Relaxed crystal structures

La(CN2)F (Cmcm), relaxed in HSE06:
{"group": "Cmcm", "cell": {"a": 3.873, "b": 8.749, "c": 7.821}, "sites": [["La", "4c", 0, 0.2784, 0.25], ["C", "4a", 0, 0, 0], ["N", "8f", 0, 0.1311, 0.5521], ["F", "4c", 0, 0.5839, 0.25]]}

Sc(CN2)F (Pmmm), relaxed in HSE06:
{"group": "Pmmm", "cell": {"a": 3.348, "b": 5.281, "c": 4.045}, "sites": [["Sc", "1a", 0, 0, 0], ["C", "1f", 0.5, 0.5, 0], ["N", "2o", 0.5, 0.2698, 0], ["F", "1c", 0, 0, 0.5]]}

La(CN2)F (Pmmm), relaxed in HSE06:
{"group": "Pmmm", "cell": {"a": 3.977, "b": 5.573, "c": 4.656}, "sites": [["La", "1a", 0, 0, 0], ["C", "1f", 0.5, 0.5, 0], ["N", "2o", 0.5, 0.2809, 0], ["F", "1c", 0, 0, 0.5]]}

In(CN2)F (Pmmm), relaxed in HSE06:
{"group": "Pmmm", "cell": {"a": 3.399, "b": 5.262, "c": 4.215}, "sites": [["In", "1a", 0, 0, 0], ["C", "1f", 0.5, 0.5, 0], ["N", "2o", 0.5, 0.269, 0], ["F", "1c", 0, 0, 0.5]]}

Al(CN2)F (Pmmm), relaxed in HSE06:
{"group": "Pmmm", "cell": {"a": 3.012, "b": 5.023, "c": 3.648}, "sites": [["Al", "1a", 0, 0, 0], ["C", "1f", 0.5, 0.5, 0], ["N", "2o", 0.5, 0.2588, 0], ["F", "1c", 0, 0, 0.5]]}

Bi(CN2)F (Pmmm), relaxed in HSE06:
{"group": "Pmmm", "cell": {"a": 3.804, "b": 5.469, "c": 4.552}, "sites": [["Bi", "1a", 0, 0, 0], ["C", "1f", 0.5, 0.5, 0], ["N", "2o", 0.5, 0.2769, 0], ["F", "1c", 0, 0, 0.5]]}

Sc(CN2)F (C2/m), relaxed in HSE06:
{"group": "C2/m", "cell": {"a": 5.999, "b": 9.862, "c": 5.456, "beta": 114.41}, "sites": [["Sc", "4g", 0, 0.1659, 0], ["C", "4h", 0, 0.2982, 0.5], ["N", "8j", 0.8852, 0.2967, 0.2568], ["F", "4i", 0.9754, 0, 0.2105]]}

Sc(CN2)F (C2/c), relaxed in HSE06:
{"group": "C2/c", "cell": {"a": 6.164, "b": 9.547, "c": 5.966, "beta": 127.32}, "sites": [["Sc", "4e", 0, 0.0914, 0.25], ["C", "4e", 0, 0.5548, 0.25], ["N", "8f", 0.2527, 0.0531, 0.1118], ["F", "4d", 0.25, 0.25, 0.5]]}
